Relaxed structures from a DFT study of these cases:
- the reaction hexyne → C6H10(CH3)* (in which the surface's Si-C bond parts, with what it took from the surface in brackets; hexyne = 3-hexyne) on methylated amorphous SiO2 (a model of SiOCH), with 2.8 Si-CH3 and 1.4 OH per nm²
- the reaction O-H* + hexyne → O-(hexyne·H)* (hexyne = 3-hexyne) on methylated amorphous SiO2 (a model of SiOCH), with 2.8 Si-CH3 and 1.4 OH per nm²
- 3-hexyne adsorbed on methylated amorphous SiO2 (a model of SiOCH), with 2.8 Si-CH3 and 1.4 OH per nm²

They can include metastable forms and reference structures, such as a clean host or a free molecule. Learned potentials proposed many of the starting structures, and made any amorphous part.

A slab (C10H30O56Si29), relaxed in r2SCAN+rVV10 with the first 34 atoms held:
125
Lattice="12.0481 0 0 -0.1842 12.0409 0 0 0 32.5" pbc="T T F"
H 6.495 8.504 6
H 1.397 2.37 6.221
H 5.891 4.253 6.189
H 11.44 11.547 6.236
O 0.269 11.59 6.618
O 0.771 2.226 6.933
O 8.161 3.645 7.092
H 10.634 4.226 7.212
Si 6.606 3.958 7.436
Si 6.571 8.685 7.449
Si 0.771 0.764 7.654
O 7.192 10.182 7.744
H 2.94 4.14 7.884
Si 9.444 3.98 8.027
O 5.941 2.668 8.148
O 7.549 7.546 8.092
O 5.076 8.57 8.086
O 2.237 0.405 8.21
O 6.488 5.182 8.481
O 9.145 0.083 8.704
O 11.695 0.874 8.784
O 9.067 5.368 8.81
O 3.884 10.753 8.875
O 9.703 2.679 8.951
Si 7.654 6.183 8.968
Si 7.948 10.878 9
Si 3.326 0.06 9.346
Si 10.2 1.178 9.301
Si 4.285 9.267 9.312
O 8.806 9.659 9.647
O 2.968 8.441 9.835
O 6.863 11.426 10.101
O 5.329 9.28 10.562
O 2.308 11.819 10.685
Si 3.015 4.299 9.329
O 3.021 5.894 9.465
O 4.474 1.163 9.663
Si 5.367 2.515 9.669
O 4.38 3.742 9.992
O 1.797 3.604 10.148
O 7.309 6.465 10.517
Si 2.853 7.022 10.578
O 6.539 2.637 10.803
O 10.324 1.085 10.904
Si 9.2 9.488 11.216
O 1.41 6.78 11.284
O 11.728 3.252 11.545
O 10.674 10.041 11.495
O 4.135 7.034 11.585
Si 1.298 3.311 11.662
O 9.02 7.973 11.72
Si 7.089 11.472 11.715
Si 10.468 2.323 11.936
O 9.044 3.154 11.879
Si 4.97 8.403 11.92
Si 7.576 2.419 12.034
Si 7.676 7.095 11.952
Si 2.007 0.29 12.131
O 7.928 0.854 12.052
O 8.171 10.356 12.099
O 1.972 1.926 12.208
O 0.318 11.833 12.34
O 6.41 7.967 12.518
O 1.687 4.564 12.648
Si 1.158 6.113 12.747
O 5.861 11.278 12.748
Si 11.434 10.611 12.801
O 3.982 9.251 12.872
O 8.005 5.968 13.036
O 0.274 9.351 13.289
O 2.745 11.615 13.252
O 10.766 1.806 13.423
O 11.698 6.122 13.35
O 7.055 2.769 13.529
H 9.214 3.89 13.733
O 1.934 7.161 13.733
O 10.427 11.247 13.918
Si 3.354 10.282 13.961
Si 1.138 8.468 14.338
Si 5.956 11.265 14.415
Si 10.303 0.707 14.526
O 9.167 4.275 14.619
Si 8.505 5.77 14.575
H 8.268 10.388 14.708
O 8.738 0.994 14.792
H 3.479 1.725 14.827
H 7.033 9.136 14.753
O 6.187 0.754 14.927
Si 7.363 1.872 14.898
H 1.923 2.525 14.912
Si 11.308 6.468 14.934
O 2.271 9.481 14.874
O 9.719 6.799 14.963
O 4.527 10.718 14.956
C 7.268 10.156 15.062
H 6.227 5.492 15.431
O 0.071 7.841 15.383
C 2.699 2.051 15.523
C 7.109 6.057 15.733
H 6.849 7.118 15.723
H 11.439 4.148 15.753
O 11.051 0.933 15.928
H 12.004 0.762 16.033
H 3.682 3.929 15.964
H 0.901 5.045 16.02
C 11.858 5.111 16.045
C 2.148 0.884 16.193
H 7.261 10.194 16.155
C 7.261 2.777 16.489
C 3.279 3.071 16.507
H 6.392 3.432 16.529
H 8.157 3.356 16.696
H 7.364 5.788 16.758
C 1.528 11.973 16.798
H 0.465 10.172 16.889
H 4.08 2.621 17.093
H 11.569 5.315 17.078
H 2.512 3.425 17.196
H 7.143 2.023 17.271
H 2.881 9.679 17.43
C 1.045 10.824 17.549
C 2.187 10.03 18.192
H 0.348 11.17 18.319
H 1.788 9.168 18.729
H 2.738 10.653 18.897

A slab (C10H30O56Si29), relaxed in r2SCAN+rVV10 with the first 34 atoms held:
125
Lattice="12.0481 0 0 -0.1842 12.0409 0 0 0 32.5" pbc="T T F"
H 6.495 8.504 6
H 1.397 2.37 6.221
H 5.891 4.253 6.189
H 11.44 11.547 6.236
O 0.269 11.59 6.618
O 0.771 2.226 6.933
O 8.161 3.645 7.092
H 10.634 4.226 7.212
Si 6.606 3.958 7.436
Si 6.571 8.685 7.449
Si 0.771 0.764 7.654
O 7.192 10.182 7.744
H 2.94 4.14 7.884
Si 9.444 3.98 8.027
O 5.941 2.668 8.148
O 7.549 7.546 8.092
O 5.076 8.57 8.086
O 2.237 0.405 8.21
O 6.488 5.182 8.481
O 9.145 0.083 8.704
O 11.695 0.874 8.784
O 9.067 5.368 8.81
O 3.884 10.753 8.875
O 9.703 2.679 8.951
Si 7.654 6.183 8.968
Si 7.948 10.878 9
Si 3.326 0.06 9.346
Si 10.2 1.178 9.301
Si 4.285 9.267 9.312
O 8.806 9.659 9.647
O 2.968 8.441 9.835
O 6.863 11.426 10.101
O 5.329 9.28 10.562
O 2.308 11.819 10.685
Si 3.017 4.3 9.329
O 3.025 5.895 9.463
O 4.474 1.163 9.663
Si 5.366 2.515 9.669
O 4.381 3.742 9.992
O 1.799 3.606 10.146
O 7.308 6.465 10.516
Si 2.853 7.022 10.577
O 6.538 2.635 10.803
O 10.325 1.086 10.903
Si 9.197 9.489 11.217
O 1.408 6.778 11.278
O 11.727 3.257 11.539
O 10.668 10.045 11.505
O 4.134 7.034 11.586
Si 1.297 3.312 11.659
O 9.019 7.974 11.72
Si 7.087 11.474 11.716
Si 10.467 2.329 11.931
O 9.042 3.157 11.875
Si 4.969 8.404 11.92
Si 7.577 2.418 12.033
Si 7.676 7.095 11.951
Si 2.004 0.29 12.13
O 7.931 0.854 12.053
O 8.165 10.354 12.101
O 1.969 1.926 12.204
O 0.315 11.833 12.34
O 6.409 7.965 12.518
O 1.688 4.564 12.647
Si 1.157 6.113 12.742
O 5.857 11.285 12.747
Si 11.43 10.615 12.809
O 3.982 9.253 12.873
O 8.008 5.968 13.034
O 11.697 6.12 13.344
O 0.265 9.354 13.302
O 2.739 11.614 13.255
O 10.768 1.816 13.418
O 7.055 2.77 13.528
H 9.209 3.889 13.735
O 1.933 7.163 13.726
O 10.431 11.258 13.93
Si 3.353 10.282 13.963
Si 1.136 8.465 14.341
Si 5.954 11.27 14.415
Si 10.309 0.723 14.528
O 9.161 4.273 14.621
Si 8.503 5.77 14.575
H 3.208 1.786 14.721
H 7.054 9.144 14.715
H 8.271 10.414 14.728
O 8.746 1.011 14.798
O 6.193 0.756 14.93
Si 7.364 1.879 14.9
Si 11.308 6.458 14.93
O 2.27 9.479 14.877
H 1.653 2.536 15.02
O 9.72 6.795 14.964
O 4.526 10.722 14.955
C 7.267 10.159 15.056
H 6.222 5.492 15.417
O 0.076 7.826 15.383
C 2.519 2.083 15.517
H 11.448 4.131 15.73
C 7.099 6.065 15.721
H 6.834 7.124 15.692
H 3.497 3.987 15.836
O 11.066 0.97 15.921
H 0.903 5.035 16.012
C 11.859 5.093 16.032
H 11.998 0.729 16.061
H 7.238 10.167 16.149
C 2.098 0.896 16.246
C 3.198 3.115 16.421
C 7.256 2.788 16.489
H 6.395 3.455 16.521
H 11.554 10.173 16.64
H 8.157 3.356 16.702
H 7.343 5.812 16.753
H 4.087 2.684 16.884
C 1.618 11.968 16.906
H 11.563 5.285 17.066
H 2.527 3.442 17.216
H 7.122 2.037 17.272
H 1.92 9.965 17.361
C 11.87 10.395 17.659
C 1.299 10.796 17.707
H 11.235 11.194 18.04
H 11.708 9.499 18.26
H 1.593 10.994 18.743

A slab (C10H30O56Si29), relaxed in r2SCAN+rVV10 with the first 34 atoms held:
125
Lattice="12.0481 0 0 -0.1842 12.0409 0 0 0 32.5" pbc="T T F"
H 6.495 8.504 6
H 1.397 2.37 6.221
H 5.891 4.253 6.189
H 11.44 11.547 6.236
O 0.269 11.59 6.618
O 0.771 2.226 6.933
O 8.161 3.645 7.092
H 10.634 4.226 7.212
Si 6.606 3.958 7.436
Si 6.571 8.685 7.449
Si 0.771 0.764 7.654
O 7.192 10.182 7.744
H 2.94 4.14 7.884
Si 9.444 3.98 8.027
O 5.941 2.668 8.148
O 7.549 7.546 8.092
O 5.076 8.57 8.086
O 2.237 0.405 8.21
O 6.488 5.182 8.481
O 9.145 0.083 8.704
O 11.695 0.874 8.784
O 9.067 5.368 8.81
O 3.884 10.753 8.875
O 9.703 2.679 8.951
Si 7.654 6.183 8.968
Si 7.948 10.878 9
Si 3.326 0.06 9.346
Si 10.2 1.178 9.301
Si 4.285 9.267 9.312
O 8.806 9.659 9.647
O 2.968 8.441 9.835
O 6.863 11.426 10.101
O 5.329 9.28 10.562
O 2.308 11.819 10.685
Si 2.991 4.304 9.325
O 3.007 5.898 9.466
O 4.474 1.164 9.669
Si 5.348 2.53 9.655
O 4.35 3.743 9.986
O 1.772 3.605 10.135
O 7.349 6.465 10.525
Si 2.853 7.026 10.581
O 6.539 2.72 10.748
O 10.304 1.078 10.908
Si 9.281 9.509 11.182
O 1.403 6.795 11.277
O 10.781 10.001 11.446
O 11.73 3.24 11.557
O 4.136 7.039 11.586
Si 1.301 3.314 11.66
O 9.034 8.023 11.731
Si 7.125 11.474 11.735
O 9.042 3.17 11.831
Si 10.454 2.329 11.926
Si 4.987 8.4 11.925
Si 7.547 2.495 11.987
Si 7.72 7.102 11.959
O 8.363 10.514 12.02
Si 2.014 0.301 12.131
O 7.797 0.918 12.051
O 1.987 1.935 12.205
O 0.324 11.852 12.357
O 6.428 7.945 12.509
O 1.702 4.576 12.627
Si 1.165 6.121 12.738
Si 11.435 10.625 12.79
O 4.003 9.253 12.881
O 6.089 11.062 12.924
O 8.121 5.986 13.035
O 2.743 11.611 13.247
O 10.706 1.828 13.428
O 11.712 6.1 13.357
O 0.224 9.376 13.378
O 7.027 2.922 13.459
H 9.221 3.792 13.7
O 1.93 7.182 13.72
H 8.175 9.827 13.912
O 10.382 11.283 13.853
Si 3.358 10.28 13.958
Si 1.129 8.466 14.369
Si 10.18 0.71 14.48
H 8.037 8.19 14.522
O 9.179 4.159 14.592
Si 8.554 5.669 14.578
Si 5.954 11.337 14.576
O 6.038 0.907 14.71
O 8.621 1.051 14.725
C 8.423 9.182 14.74
Si 7.257 1.972 14.803
H 9.507 9.083 14.803
O 2.268 9.49 14.879
Si 11.395 6.368 14.972
O 4.486 10.766 14.971
O 9.799 6.591 15.104
H 6.25 5.348 15.284
O 0.096 7.78 15.414
C 7.083 5.953 15.645
H 6.774 6.998 15.579
H 11.577 4.047 15.725
O 10.898 0.873 15.923
H 1.079 4.9 15.88
H 11.762 0.476 16.045
C -0.003 4.993 16.002
C 7.857 9.681 16.019
C 6.937 10.659 16.009
C 7.089 2.831 16.413
H 6.209 3.473 16.417
H 7.963 3.413 16.689
H 7.258 5.722 16.695
H 8.976 8.111 16.864
H 5.847 0.021 17.043
H 11.847 5.18 17.059
H 6.931 2.065 17.172
C 8.416 8.971 17.238
C 6.378 11.275 17.293
H 8.33 0.454 17.652
H 9.169 9.61 17.712
H 6.557 7.998 17.811
H 5.787 10.529 17.833
C 7.447 11.872 18.212
C 7.42 8.467 18.286
H 8.035 11.105 18.713
H 7.9 7.719 18.92
H 7.049 9.253 18.941
H 7.169 0.445 18.99

A slab (C10H30O56Si29), relaxed in r2SCAN+rVV10 with the first 34 atoms held:
125
Lattice="12.0481 0 0 -0.1842 12.0409 0 0 0 32.5" pbc="T T F"
H 6.495 8.504 6
H 1.397 2.37 6.221
H 5.891 4.253 6.189
H 11.44 11.547 6.236
O 0.269 11.59 6.618
O 0.771 2.226 6.933
O 8.161 3.645 7.092
H 10.634 4.226 7.212
Si 6.606 3.958 7.436
Si 6.571 8.685 7.449
Si 0.771 0.764 7.654
O 7.192 10.182 7.744
H 2.94 4.14 7.884
Si 9.444 3.98 8.027
O 5.941 2.668 8.148
O 7.549 7.546 8.092
O 5.076 8.57 8.086
O 2.237 0.405 8.21
O 6.488 5.182 8.481
O 9.145 0.083 8.704
O 11.695 0.874 8.784
O 9.067 5.368 8.81
O 3.884 10.753 8.875
O 9.703 2.679 8.951
Si 7.654 6.183 8.968
Si 7.948 10.878 9
Si 3.326 0.06 9.346
Si 10.2 1.178 9.301
Si 4.285 9.267 9.312
O 8.806 9.659 9.647
O 2.968 8.441 9.835
O 6.863 11.426 10.101
O 5.329 9.28 10.562
O 2.308 11.819 10.685
Si 3.015 4.299 9.329
O 3.02 5.894 9.465
O 4.474 1.163 9.663
Si 5.366 2.515 9.668
O 4.38 3.743 9.991
O 1.798 3.602 10.148
O 7.309 6.465 10.517
Si 2.853 7.022 10.578
O 6.538 2.637 10.802
O 10.323 1.085 10.904
Si 9.2 9.489 11.216
O 1.41 6.78 11.283
O 11.728 3.251 11.543
O 10.673 10.041 11.5
O 4.135 7.034 11.585
Si 1.298 3.309 11.662
O 9.02 7.974 11.72
Si 7.088 11.473 11.715
Si 10.467 2.325 11.934
O 9.043 3.155 11.877
Si 4.97 8.403 11.92
Si 7.576 2.42 12.032
Si 7.677 7.095 11.952
Si 2.007 0.288 12.132
O 7.927 0.855 12.052
O 8.171 10.357 12.099
O 1.972 1.925 12.21
O 0.317 11.833 12.34
O 6.411 7.966 12.518
O 1.687 4.563 12.647
Si 1.156 6.112 12.746
O 5.86 11.279 12.747
Si 11.433 10.613 12.806
O 3.983 9.249 12.874
O 8.007 5.968 13.035
O 11.696 6.12 13.348
O 0.272 9.355 13.298
O 2.744 11.609 13.251
O 10.764 1.81 13.422
O 7.053 2.771 13.527
H 9.214 3.889 13.732
O 1.931 7.159 13.733
O 10.427 11.252 13.923
Si 3.354 10.278 13.964
Si 1.138 8.466 14.343
Si 5.954 11.267 14.414
Si 10.298 0.714 14.526
O 9.164 4.272 14.618
Si 8.504 5.767 14.574
H 8.268 10.393 14.708
O 8.733 0.996 14.79
H 7.035 9.14 14.751
O 6.183 0.757 14.924
H 3.551 1.711 14.879
Si 7.358 1.875 14.896
H 2.001 2.527 14.888
Si 11.307 6.463 14.932
O 2.275 9.474 14.878
O 9.719 6.795 14.965
O 4.527 10.719 14.955
C 7.268 10.16 15.061
H 6.225 5.488 15.425
O 0.071 7.834 15.384
C 2.737 2.036 15.535
H 11.435 4.141 15.748
C 7.106 6.054 15.729
H 6.844 7.115 15.718
O 11.042 0.947 15.929
H 12.002 0.804 16.018
H 0.902 5.033 16.008
C 11.859 5.102 16.039
H 3.699 3.904 16.056
C 2.137 0.866 16.155
H 7.26 10.197 16.154
C 7.253 2.777 16.488
H 6.373 3.418 16.534
C 3.27 3.038 16.564
H 8.141 3.37 16.691
C 1.487 11.937 16.708
H 7.357 5.787 16.756
H 0.17 10.312 16.753
H 11.576 5.306 17.074
H 4.041 2.577 17.181
H 2.47 3.382 17.22
H 7.151 2.02 17.269
C 0.901 10.802 17.405
H 1.684 10.061 17.589
H 11.465 11.914 18.528
C 0.225 11.207 18.718
H 11.855 10.329 19.212
H 0.94 11.677 19.393

A slab (C10H30O56Si29), relaxed in r2SCAN+rVV10 with the first 34 atoms held:
125
Lattice="12.0481 0 0 -0.1842 12.0409 0 0 0 32.5" pbc="T T F"
H 6.495 8.504 6
H 1.397 2.37 6.221
H 5.891 4.253 6.189
H 11.44 11.547 6.236
O 0.269 11.59 6.618
O 0.771 2.226 6.933
O 8.161 3.645 7.092
H 10.634 4.226 7.212
Si 6.606 3.958 7.436
Si 6.571 8.685 7.449
Si 0.771 0.764 7.654
O 7.192 10.182 7.744
H 2.94 4.14 7.884
Si 9.444 3.98 8.027
O 5.941 2.668 8.148
O 7.549 7.546 8.092
O 5.076 8.57 8.086
O 2.237 0.405 8.21
O 6.488 5.182 8.481
O 9.145 0.083 8.704
O 11.695 0.874 8.784
O 9.067 5.368 8.81
O 3.884 10.753 8.875
O 9.703 2.679 8.951
Si 7.654 6.183 8.968
Si 7.948 10.878 9
Si 3.326 0.06 9.346
Si 10.2 1.178 9.301
Si 4.285 9.267 9.312
O 8.806 9.659 9.647
O 2.968 8.441 9.835
O 6.863 11.426 10.101
O 5.329 9.28 10.562
O 2.308 11.819 10.685
Si 2.999 4.309 9.324
O 3.028 5.901 9.472
O 4.476 1.161 9.668
Si 5.352 2.525 9.66
O 4.352 3.737 9.987
O 1.769 3.62 10.126
O 7.318 6.478 10.516
Si 2.858 7.029 10.585
O 6.528 2.703 10.776
O 10.302 1.077 10.905
Si 9.26 9.488 11.184
O 1.406 6.797 11.273
O 10.759 9.985 11.425
O 11.715 3.256 11.53
Si 1.285 3.328 11.645
O 4.132 7.052 11.603
O 9.028 7.996 11.725
O 9.035 3.156 11.841
Si 7.113 11.453 11.75
Si 10.457 2.329 11.92
Si 4.979 8.417 11.934
O 7.821 0.89 12.037
Si 7.548 2.463 12.006
Si 7.694 7.105 11.952
O 8.321 10.454 12.046
Si 1.98 0.318 12.105
O 1.965 1.948 12.189
O 0.287 11.867 12.261
O 6.423 7.97 12.521
O 1.687 4.578 12.623
Si 1.155 6.122 12.73
Si 11.456 10.616 12.737
O 3.989 9.285 12.875
O 8.068 5.967 13.008
O 6.084 11.092 12.968
O 2.661 11.618 13.244
O 11.694 6.115 13.328
O 0.284 9.38 13.291
O 10.744 1.827 13.416
O 7.054 2.851 13.499
H 9.223 3.817 13.61
O 1.922 7.169 13.725
O 10.45 11.271 13.836
Si 3.307 10.301 13.941
H 8.395 9.97 14.081
Si 1.121 8.468 14.339
Si 10.247 0.691 14.462
O 9.244 4.183 14.505
Si 8.541 5.656 14.537
Si 5.915 11.307 14.633
O 8.676 0.959 14.689
H 8.211 8.369 14.741
Si 7.346 1.915 14.845
O 6.105 0.873 14.851
Si 11.355 6.399 14.934
C 8.616 9.359 14.947
O 2.251 9.485 14.879
O 9.757 6.625 15.043
O 4.397 10.849 14.95
H 9.692 9.243 15.052
H 6.255 5.253 15.26
O 0.044 7.822 15.362
H 6.734 6.926 15.538
C 7.069 5.888 15.614
H 11.562 4.09 15.721
O 10.965 0.87 15.903
H 1.038 4.98 15.917
H 11.848 0.516 16.02
C -0.05 5.05 16
C 6.782 10.529 16.099
C 7.96 9.885 16.172
C 7.38 2.786 16.457
H 8.184 3.509 16.536
H 6.427 3.265 16.683
H 7.251 5.674 16.666
H 11.76 5.246 17.048
H 4.905 10.383 17.121
H 7.548 2.015 17.209
H 8.958 7.446 17.166
H 9.713 9.814 17.33
H 5.668 0.748 17.436
C 5.931 10.66 17.369
C 8.653 9.573 17.474
C 8.547 8.114 17.921
H 7.505 7.834 18.092
H 6.273 9.904 18.077
C 5.908 12.013 18.073
H 8.294 10.23 18.266
H 7.1 0.279 18.363
H 9.097 7.957 18.851
H 5.303 11.957 18.98

A slab (C10H30O56Si29), relaxed in r2SCAN+rVV10 with the first 34 atoms held:
125
Lattice="12.0481 0 0 -0.1842 12.0409 0 0 0 32.5" pbc="T T F"
H 6.495 8.504 6
H 1.397 2.37 6.221
H 5.891 4.253 6.189
H 11.44 11.547 6.236
O 0.269 11.59 6.618
O 0.771 2.226 6.933
O 8.161 3.645 7.092
H 10.634 4.226 7.212
Si 6.606 3.958 7.436
Si 6.571 8.685 7.449
Si 0.771 0.764 7.654
O 7.192 10.182 7.744
H 2.94 4.14 7.884
Si 9.444 3.98 8.027
O 5.941 2.668 8.148
O 7.549 7.546 8.092
O 5.076 8.57 8.086
O 2.237 0.405 8.21
O 6.488 5.182 8.481
O 9.145 0.083 8.704
O 11.695 0.874 8.784
O 9.067 5.368 8.81
O 3.884 10.753 8.875
O 9.703 2.679 8.951
Si 7.654 6.183 8.968
Si 7.948 10.878 9
Si 3.326 0.06 9.346
Si 10.2 1.178 9.301
Si 4.285 9.267 9.312
O 8.806 9.659 9.647
O 2.968 8.441 9.835
O 6.863 11.426 10.101
O 5.329 9.28 10.562
O 2.308 11.819 10.685
Si 3.016 4.301 9.33
O 3.017 5.896 9.468
O 4.473 1.163 9.664
Si 5.367 2.515 9.669
O 4.382 3.743 9.992
O 1.799 3.603 10.145
O 7.306 6.47 10.514
Si 2.853 7.023 10.584
O 6.54 2.629 10.803
O 10.33 1.091 10.904
Si 9.2 9.486 11.214
O 1.417 6.78 11.301
O 10.674 10.047 11.484
O 11.735 3.261 11.552
O 4.14 7.034 11.584
Si 1.306 3.32 11.664
O 9.023 7.972 11.719
Si 7.091 11.472 11.715
Si 10.472 2.333 11.933
O 9.045 3.155 11.873
Si 4.973 8.402 11.92
Si 7.579 2.416 12.034
Si 7.678 7.093 11.951
Si 2.008 0.297 12.129
O 7.936 0.851 12.058
O 8.171 10.353 12.098
O 1.979 1.931 12.204
O 0.318 11.844 12.345
O 6.414 7.97 12.518
O 1.713 4.567 12.647
O 5.86 11.277 12.744
Si 1.184 6.114 12.772
Si 11.428 10.619 12.791
O 3.982 9.25 12.873
O 8.005 5.959 13.025
O 0.268 9.367 13.288
O 2.744 11.625 13.258
O 10.765 1.818 13.423
O 11.729 6.097 13.385
O 7.057 2.767 13.527
H 9.224 3.896 13.731
O 1.942 7.193 13.74
O 10.408 11.258 13.896
Si 3.358 10.284 13.956
H 3.643 2.756 14.175
Si 1.131 8.489 14.345
Si 5.962 11.261 14.411
Si 10.296 0.714 14.514
O 9.167 4.276 14.618
Si 8.509 5.774 14.566
H 7.049 9.13 14.725
H 8.273 10.391 14.711
O 8.75 1.024 14.828
O 6.208 0.745 14.927
Si 7.359 1.888 14.907
O 9.718 6.817 14.926
O 2.257 9.517 14.88
H 1.271 2.751 14.953
Si 11.305 6.478 14.952
O 4.528 10.724 14.952
C 7.271 10.147 15.052
H 2.032 1.168 15.218
C 3.427 2.81 15.247
O 0.061 7.86 15.38
C 2.039 2.22 15.518
H 6.242 5.49 15.456
H 4.184 2.188 15.736
C 3.559 4.185 15.702
C 7.124 6.074 15.725
H 6.855 7.132 15.678
H 3.823 7.371 15.749
H -0.011 0.81 15.929
O 11.083 0.906 15.912
H 11.328 4.201 15.873
H 0.832 5.03 16.124
C 11.793 5.153 16.126
C 3.664 5.319 16.103
H 7.253 10.169 16.145
C 7.2 2.807 16.483
H 6.304 3.43 16.494
H 1.79 2.292 16.578
C 3.814 6.679 16.598
H 8.068 3.422 16.702
H 7.393 5.847 16.758
H 11.495 5.424 17.143
H 4.794 6.771 17.075
H 1.741 7.068 17.138
H 7.094 2.059 17.274
C 2.729 7.096 17.595
H 2.912 8.114 17.941
H 2.723 6.43 18.458

A slab (C10H30O56Si29), relaxed in r2SCAN+rVV10 with the first 34 atoms held:
125
Lattice="12.0481 0 0 -0.1842 12.0409 0 0 0 32.5" pbc="T T F"
H 6.495 8.504 6
H 1.397 2.37 6.221
H 5.891 4.253 6.189
H 11.44 11.547 6.236
O 0.269 11.59 6.618
O 0.771 2.226 6.933
O 8.161 3.645 7.092
H 10.634 4.226 7.212
Si 6.606 3.958 7.436
Si 6.571 8.685 7.449
Si 0.771 0.764 7.654
O 7.192 10.182 7.744
H 2.94 4.14 7.884
Si 9.444 3.98 8.027
O 5.941 2.668 8.148
O 7.549 7.546 8.092
O 5.076 8.57 8.086
O 2.237 0.405 8.21
O 6.488 5.182 8.481
O 9.145 0.083 8.704
O 11.695 0.874 8.784
O 9.067 5.368 8.81
O 3.884 10.753 8.875
O 9.703 2.679 8.951
Si 7.654 6.183 8.968
Si 7.948 10.878 9
Si 3.326 0.06 9.346
Si 10.2 1.178 9.301
Si 4.285 9.267 9.312
O 8.806 9.659 9.647
O 2.968 8.441 9.835
O 6.863 11.426 10.101
O 5.329 9.28 10.562
O 2.308 11.819 10.685
Si 3.013 4.299 9.331
O 3.008 5.894 9.468
O 4.473 1.164 9.662
Si 5.366 2.516 9.669
O 4.382 3.746 9.99
O 1.8 3.602 10.155
O 7.307 6.465 10.516
Si 2.85 7.023 10.582
O 6.536 2.633 10.807
O 10.325 1.087 10.903
Si 9.202 9.484 11.214
O 1.412 6.787 11.3
O 10.679 10.029 11.487
O 11.733 3.253 11.554
O 4.139 7.03 11.58
Si 1.305 3.312 11.672
O 9.021 7.97 11.719
Si 7.092 11.472 11.715
Si 10.467 2.33 11.93
O 9.043 3.158 11.87
Si 4.973 8.398 11.917
Si 7.579 2.418 12.033
Si 7.677 7.092 11.951
Si 2.005 0.291 12.133
O 7.934 0.853 12.055
O 8.176 10.356 12.098
O 1.98 1.927 12.216
O 0.311 11.838 12.319
O 6.413 7.966 12.517
O 1.691 4.568 12.655
O 5.864 11.28 12.747
Si 1.162 6.116 12.764
Si 11.443 10.609 12.786
O 3.986 9.24 12.875
O 8.002 5.963 13.032
O 2.739 11.598 13.245
O 0.289 9.361 13.285
O 10.749 1.809 13.419
O 11.704 6.117 13.373
O 7.068 2.764 13.533
H 9.217 3.9 13.74
O 1.934 7.168 13.751
O 10.422 11.24 13.898
Si 3.357 10.273 13.956
Si 1.139 8.479 14.35
Si 5.958 11.265 14.413
Si 10.293 0.694 14.499
O 9.167 4.285 14.625
Si 8.5 5.778 14.574
H 7.032 9.132 14.739
H 8.268 10.381 14.711
O 8.744 0.987 14.816
O 6.195 0.75 14.933
H 3.289 1.6 14.88
Si 7.366 1.871 14.905
Si 11.297 6.487 14.947
O 2.274 9.492 14.886
O 9.707 6.818 14.952
O 4.527 10.719 14.951
H 0.901 2.369 15.052
C 7.266 10.149 15.058
H 6.217 5.508 15.423
O 0.058 7.863 15.384
C 1.289 1.517 15.606
C 7.103 6.066 15.729
H 6.849 7.128 15.725
C 2.766 1.494 15.835
H 11.372 4.193 15.842
O 11.081 0.891 15.896
C 0.394 0.651 16.086
H 0.852 5.057 16.099
C 11.812 5.155 16.103
H 3.087 0.537 16.249
H 7.253 10.177 16.151
H 2.972 3.603 16.329
H -0.065 10.63 16.448
C 7.274 2.784 16.49
H 6.428 3.468 16.519
H 8.186 3.337 16.7
C 3.213 2.629 16.761
H 7.354 5.792 16.754
H 4.29 2.588 16.925
H 1.504 11.241 16.949
C 0.442 11.48 16.923
H 11.514 5.405 17.124
H 7.126 2.04 17.277
H 2.714 2.562 17.73
C -0.103 11.652 18.344
H 10.881 11.888 18.324
H 0.599 0.423 18.858
H 0.036 10.737 18.921
